Relaxed point defects in Fe5Co (Cmmm)

Each is one defect in a periodic cell, named by the atoms that it adds and removes. Nearby atoms may have rearranged, and its site needn't be the most stable one. Unless it was free, the lattice is the bulk crystal's, which may come from another functional.

One interstitial H atom (Co7Fe35H, net moment 105.1 μB), relaxed in r2SCAN with the lattice free:
43
Lattice="-8.0489 -0.0025 2.8538 6.0356 -6.0584 2.8559 6.0395 6.0626 2.8564" pbc="T T T"
Co -2.009 -0.003 1.422
Co 2.012 -0.003 1.425
Fe 4.03 -4.067 2.847
Fe 2.016 -1.991 2.847
Fe -4.021 -0.01 2.85
Fe 0.002 -0.001 2.85
Fe -2.01 -1.989 2.851
Fe 4.028 -0.003 2.857
Fe -2.004 1.985 2.853
Fe 2.012 1.993 2.852
Fe 4.03 4.071 2.855
Fe 2.03 -4.049 4.225
Fe -2.017 -4.026 4.272
Fe 6.03 -4.025 4.282
Fe -4.023 -2.036 4.276
Fe -0.003 -2.028 4.273
Fe 4.03 -2.032 4.278
Fe 8.047 -2.026 4.281
Co -2.008 -0.003 4.279
Co 2.016 0.009 4.275
Co 6.042 0.001 4.279
Fe -4.006 2.01 4.332
Fe 0.001 2.036 4.278
Fe 4.027 2.038 4.283
Fe 8.057 2.038 4.274
Fe -2.005 4.027 4.28
Fe 2.017 4.026 4.278
Fe 6.043 4.024 4.28
Fe -0.06 -4.091 5.704
H 1.507 -3.515 5.706
Fe -2.011 -1.99 5.704
Fe 6.038 -1.989 5.706
Fe 2.036 -1.932 5.705
Fe 0.001 0.002 5.703
Fe 4.032 0.004 5.706
Fe 8.055 -0.003 5.7
Fe -2.004 1.989 5.711
Fe 2.014 1.994 5.703
Fe 6.041 1.991 5.702
Fe 0.005 4.071 5.704
Co 2.018 0.008 7.134
Co 6.039 -0.002 7.131
Fe 4.025 -0.002 8.562

One interstitial F atom (Co12FFe60, net moment 182 μB), relaxed in r2SCAN with the lattice free:
73
Lattice="6.0535 -6.0653 5.7035 6.1132 6.125 5.7035 -6.0535 6.0653 5.7035" pbc="T T T"
Fe 0.009 -0.008 2.847
Fe 2.045 -2.023 2.852
Fe 2.031 1.994 2.863
Fe 4.055 -2.03 4.277
Co 2.049 0 4.275
Fe 0.017 2.052 4.273
Fe 4.073 2.059 4.273
Fe -1.996 4.031 4.275
Fe 2.058 4.05 4.273
Fe 2.046 -1.998 5.699
Fe 6.057 -1.983 5.699
Fe 0.061 0.034 5.699
Fe 4.069 0.016 5.699
Fe 2.05 2.007 5.699
Fe -4.031 4.041 5.699
Fe 0.033 4.09 5.699
Fe 4.081 4.101 5.699
Fe -1.984 6.051 5.699
Fe 2.061 6.092 5.699
Fe 6.069 6.074 5.699
Fe 4.055 -2.03 7.121
Co 2.049 0 7.124
Co 6.093 0.021 7.122
Fe 0.017 2.052 7.125
Fe 4.073 2.059 7.125
Fe -1.996 4.031 7.123
Fe 2.058 4.05 7.125
Fe 6.114 4.057 7.125
Co 0.038 6.088 7.122
Co 4.082 6.108 7.124
Fe 6.011 -4.036 7.16
Co -4.027 5.997 7.162
Fe 2.045 -2.023 8.546
Fe 4.067 -0.003 8.538
Fe 2.031 1.994 8.535
Fe 6.116 2.017 8.539
Fe 0.015 4.091 8.539
Fe 4.1 4.115 8.535
Fe 2.063 6.112 8.538
Fe 4.086 8.132 8.546
Fe 6.068 -1.974 8.563
Fe 0.009 -0.008 8.551
Fe 8.117 0.046 8.564
Fe -1.986 6.062 8.564
Fe 0.062 8.083 8.563
Co 2.026 -0.068 9.94
Fe -0.042 2.029 9.942
Fe 4.113 2.011 9.914
Fe 2.017 4.098 9.914
Fe 6.173 4.08 9.942
Co 4.104 6.177 9.94
Co 6.091 0.022 9.979
Co 10.135 0.043 9.978
Fe 8.129 2.073 9.98
Co 0.039 6.086 9.979
Fe 2.073 8.143 9.978
Fe 0.06 10.122 9.976
Fe 1.766 1.7 11.403
Fe 6.127 2.026 11.403
Fe 10.138 2.041 11.403
F 3.065 3.054 11.403
Fe 4.365 4.409 11.403
Fe 2.061 6.123 11.403
Fe 0.044 8.084 11.403
Fe 4.108 8.133 11.403
Fe 8.129 2.073 12.825
Fe 2.073 8.143 12.827
Fe 4.113 2.011 12.891
Fe 2.017 4.098 12.891
Fe 6.173 4.08 12.864
Co 4.104 6.177 12.865
Fe 4.1 4.115 14.27
Fe 4.086 8.132 14.259

One interstitial N atom (Co12Fe60N, net moment 180 μB), relaxed in r2SCAN with the lattice free:
73
Lattice="6.0272 -6.0405 5.6723 6.1197 6.133 5.6722 -6.0272 6.0405 5.6723" pbc="T T T"
Fe 2.034 -2.008 2.834
Fe 0.009 -0.008 2.832
Fe 2.036 1.999 2.836
Fe 4.046 -2.014 4.246
Co 2.044 0.008 4.248
Fe 0.022 2.047 4.247
Fe 4.067 2.068 4.246
Fe -1.975 4.022 4.246
Fe 2.07 4.049 4.246
Fe 2.038 -1.988 5.668
Fe 6.052 -1.964 5.668
Fe 0.046 0.026 5.668
Fe 4.061 0.028 5.668
Fe 2.052 2.011 5.668
Fe -4.011 4.029 5.668
Fe 0.049 4.084 5.668
Fe 4.085 4.106 5.668
Fe -1.967 6.046 5.668
Fe 2.076 6.089 5.668
Fe 6.091 6.091 5.668
Fe 6 -4.022 7.106
Fe 4.046 -2.014 7.09
Co 2.044 0.008 7.088
Co 6.081 0.038 7.087
Fe 0.022 2.047 7.088
Fe 4.067 2.068 7.089
Fe -1.975 4.022 7.09
Fe 2.07 4.049 7.089
Fe 6.115 4.07 7.088
Co -4.007 5.996 7.106
Co 0.056 6.078 7.087
Co 4.093 6.108 7.088
Fe 2.034 -2.008 8.502
Fe 6.081 -1.958 8.496
Fe 0.009 -0.008 8.504
Fe 4.058 0.032 8.512
Fe 8.106 0.044 8.495
Fe 2.036 1.999 8.499
Fe 6.083 2.034 8.512
Fe 0.054 4.083 8.512
Fe 4.101 4.118 8.499
Fe -1.969 6.073 8.495
Fe 2.079 6.085 8.512
Fe 0.056 8.075 8.496
Fe 4.103 8.125 8.502
Co 2.02 -0.044 9.902
Co 6.083 0.038 9.921
Co 10.12 0.068 9.92
Fe -0.027 2.019 9.902
Fe 8.118 2.09 9.918
Fe 6.164 4.098 9.902
Co 0.054 6.079 9.921
Co 4.117 6.161 9.902
Fe 2.085 8.135 9.918
Fe 0.087 10.11 9.92
Fe 4.051 2.079 9.952
Fe 2.086 4.038 9.952
Fe 1.827 1.789 11.34
Fe 6.112 2.04 11.34
Fe 10.126 2.064 11.34
N 3.069 3.058 11.34
Fe 4.31 4.328 11.34
Fe 2.076 6.111 11.34
Fe 0.06 8.074 11.34
Fe 4.12 8.128 11.34
Fe 4.051 2.079 12.729
Fe 2.086 4.038 12.729
Fe 8.118 2.09 12.762
Fe 6.164 4.098 12.778
Co 4.117 6.161 12.779
Fe 2.085 8.135 12.762
Fe 4.101 4.118 14.181
Fe 4.103 8.125 14.178

One interstitial O atom (Co12Fe60O, net moment 181.7 μB), relaxed in r2SCAN with the lattice free:
73
Lattice="6.0366 -6.0486 5.6887 6.1204 6.1324 5.6887 -6.0366 6.0486 5.6887" pbc="T T T"
Fe 2.039 -2.014 2.843
Fe 0.009 -0.008 2.84
Fe 2.031 1.995 2.852
Fe 4.049 -2.018 4.26
Co 2.046 0.005 4.262
Fe 0.019 2.049 4.261
Fe 4.071 2.066 4.259
Fe -1.981 4.025 4.26
Fe 2.067 4.05 4.259
Fe 2.042 -1.992 5.684
Fe 6.048 -1.97 5.684
Fe 0.049 0.026 5.684
Fe 4.065 0.026 5.684
Fe 2.051 2.009 5.684
Fe -4.017 4.032 5.684
Fe 0.045 4.087 5.684
Fe 4.087 4.107 5.684
Fe -1.972 6.042 5.684
Fe 2.073 6.091 5.684
Fe 6.088 6.09 5.684
Fe 6.001 -4.025 7.135
Fe 4.049 -2.018 7.108
Co 2.046 0.005 7.106
Co 6.088 0.032 7.106
Fe 0.019 2.049 7.107
Fe 4.071 2.066 7.109
Fe -1.981 4.025 7.109
Fe 2.067 4.05 7.109
Fe 6.118 4.067 7.107
Co -4.014 5.993 7.135
Co 0.05 6.084 7.106
Co 4.092 6.111 7.106
Fe 2.039 -2.014 8.526
Fe 6.076 -1.962 8.53
Fe 0.009 -0.008 8.529
Fe 4.063 0.02 8.528
Fe 8.112 0.047 8.529
Fe 2.031 1.995 8.516
Fe 6.098 2.029 8.528
Fe 0.039 4.087 8.528
Fe 4.106 4.121 8.516
Fe -1.974 6.069 8.529
Fe 2.075 6.096 8.528
Fe 0.062 8.078 8.53
Fe 4.098 8.131 8.526
Co 2.023 -0.056 9.922
Fe -0.036 2.024 9.922
Fe 4.077 2.056 9.947
Fe 8.126 2.085 9.949
Fe 2.061 4.06 9.947
Fe 6.174 4.092 9.922
Co 4.115 6.172 9.922
Fe 2.082 8.14 9.948
Co 6.087 0.035 9.951
Co 10.129 0.063 9.951
Co 0.051 6.081 9.951
Fe 0.082 10.116 9.95
Fe 1.802 1.751 11.373
Fe 6.126 2.037 11.373
Fe 10.132 2.06 11.373
O 3.069 3.058 11.373
Fe 4.336 4.365 11.373
Fe 2.073 6.123 11.373
Fe 0.056 8.078 11.373
Fe 4.118 8.132 11.373
Fe 4.077 2.056 12.799
Fe 8.126 2.085 12.797
Fe 2.061 4.06 12.799
Fe 6.174 4.092 12.824
Co 4.115 6.172 12.824
Fe 2.082 8.14 12.798
Fe 4.106 4.121 14.23
Fe 4.098 8.131 14.22

One interstitial C atom (CCo12Fe60, net moment 179.2 μB), relaxed in r2SCAN with the lattice free:
73
Lattice="6.0237 -6.0381 5.6712 6.1194 6.1339 5.6712 -6.0236 6.0381 5.6712" pbc="T T T"
Fe 2.033 -2.009 2.834
Fe 0.009 -0.008 2.831
Fe 2.037 2.002 2.828
Fe 4.045 -2.013 4.246
Co 2.044 0.01 4.246
Fe 0.024 2.047 4.246
Fe 4.065 2.07 4.244
Fe -1.974 4.023 4.247
Fe 2.072 4.048 4.244
Fe 2.036 -1.986 5.667
Fe 0.048 0.029 5.667
Fe 4.061 0.029 5.667
Fe 2.053 2.012 5.667
Fe -4.009 4.028 5.667
Fe 0.052 4.085 5.667
Fe 4.084 4.106 5.667
Fe -1.968 6.053 5.667
Fe 2.076 6.088 5.667
Fe 6.088 6.089 5.667
Fe 5.997 -4.021 7.105
Fe 4.045 -2.013 7.087
Co 2.044 0.01 7.088
Co 6.08 0.038 7.085
Fe 0.024 2.047 7.088
Fe 4.065 2.07 7.09
Fe -1.974 4.023 7.086
Fe 2.072 4.048 7.09
Fe 6.112 4.07 7.088
Co -4.005 5.994 7.106
Co 0.056 6.079 7.085
Co 4.093 6.107 7.088
Fe 2.033 -2.009 8.5
Fe 6.077 -1.957 8.496
Fe 0.009 -0.008 8.502
Fe 4.056 0.031 8.51
Fe 8.104 0.048 8.495
Fe 2.037 2.002 8.506
Fe 6.084 2.037 8.509
Fe 0.053 4.081 8.509
Fe 4.1 4.116 8.506
Fe -1.968 6.069 8.495
Fe 2.081 6.087 8.51
Fe 0.06 8.075 8.496
Fe 4.104 8.126 8.5
Co 2.019 -0.044 9.899
Co 6.08 0.041 9.92
Co 10.116 0.069 9.917
Fe -0.027 2.017 9.899
Fe 4.052 2.078 9.948
Fe 8.115 2.092 9.918
Fe 2.084 4.039 9.948
Fe 6.164 4.1 9.899
Co 0.057 6.076 9.92
Co 4.118 6.162 9.899
Fe 2.087 8.133 9.918
Fe 0.089 10.108 9.917
Fe 1.823 1.789 11.338
Fe 6.103 2.046 11.338
Fe 10.124 2.065 11.338
C 3.068 3.059 11.338
Fe 0.033 4.071 11.338
Fe 4.314 4.328 11.338
Fe 2.081 6.103 11.338
Fe 0.061 8.071 11.338
Fe 4.123 8.127 11.338
Fe 4.053 2.078 12.728
Fe 2.084 4.039 12.728
Fe 8.115 2.092 12.758
Fe 6.164 4.1 12.777
Co 4.118 6.162 12.777
Fe 2.087 8.133 12.757
Fe 4.1 4.116 14.17
Fe 4.104 8.126 14.176

One interstitial B atom (BCo12Fe60, net moment 179.2 μB), relaxed in r2SCAN with the lattice free:
73
Lattice="6.0253 -6.039 5.6757 6.1231 6.1367 5.6757 -6.0253 6.039 5.6757" pbc="T T T"
Fe 2.036 -2.014 2.837
Fe 0.009 -0.008 2.833
Fe 2.039 2.004 2.819
Co 2.046 0.012 4.248
Fe 0.026 2.051 4.248
Fe 4.067 2.072 4.246
Fe 2.074 4.048 4.246
Fe 4.048 -2.013 4.253
Fe -1.976 4.025 4.255
Fe 2.04 -1.983 5.671
Fe 0.055 0.038 5.671
Fe 4.064 0.03 5.671
Fe 2.055 2.013 5.671
Fe -4.013 4.028 5.671
Fe 0.052 4.089 5.671
Fe 4.086 4.108 5.671
Fe -1.974 6.066 5.671
Fe 2.076 6.091 5.671
Fe 6.085 6.083 5.671
Fe 5.989 -4.021 7.117
Fe 4.048 -2.013 7.09
Co 2.046 0.012 7.094
Co 6.084 0.038 7.088
Fe 0.026 2.051 7.095
Fe 4.067 2.072 7.096
Fe -1.976 4.025 7.088
Fe 2.074 4.048 7.096
Fe 6.114 4.07 7.095
Co -4.006 5.985 7.118
Co 0.057 6.082 7.088
Co 4.094 6.108 7.094
Fe 2.036 -2.014 8.506
Fe 6.071 -1.954 8.51
Fe 0.009 -0.008 8.509
Fe 4.059 0.024 8.51
Fe 8.107 0.057 8.508
Fe 2.039 2.004 8.524
Fe 6.095 2.036 8.509
Fe 0.045 4.085 8.509
Fe 4.101 4.116 8.524
Fe -1.966 6.063 8.508
Fe 2.081 6.096 8.51
Fe 0.07 8.075 8.51
Fe 4.104 8.134 8.506
Co 2.019 -0.054 9.9
Co 6.082 0.043 9.93
Co 10.12 0.07 9.924
Fe -0.037 2.018 9.901
Fe 4.073 2.066 9.931
Fe 8.118 2.095 9.928
Fe 2.067 4.054 9.931
Fe 6.177 4.103 9.901
Co 0.058 6.077 9.93
Co 4.121 6.174 9.9
Fe 2.091 8.134 9.93
Fe 0.089 10.109 9.924
Fe 1.79 1.755 11.347
Fe 6.099 2.054 11.347
Fe 10.126 2.065 11.347
B 3.07 3.06 11.347
Fe 0.041 4.067 11.347
Fe 4.35 4.366 11.347
Fe 2.089 6.094 11.347
Fe 0.063 8.071 11.347
Fe 4.128 8.132 11.347
Fe 4.073 2.066 12.763
Fe 8.118 2.095 12.766
Fe 2.067 4.054 12.763
Fe 6.177 4.103 12.793
Co 4.121 6.174 12.794
Fe 2.091 8.134 12.764
Fe 4.101 4.116 14.17
Fe 4.104 8.134 14.188
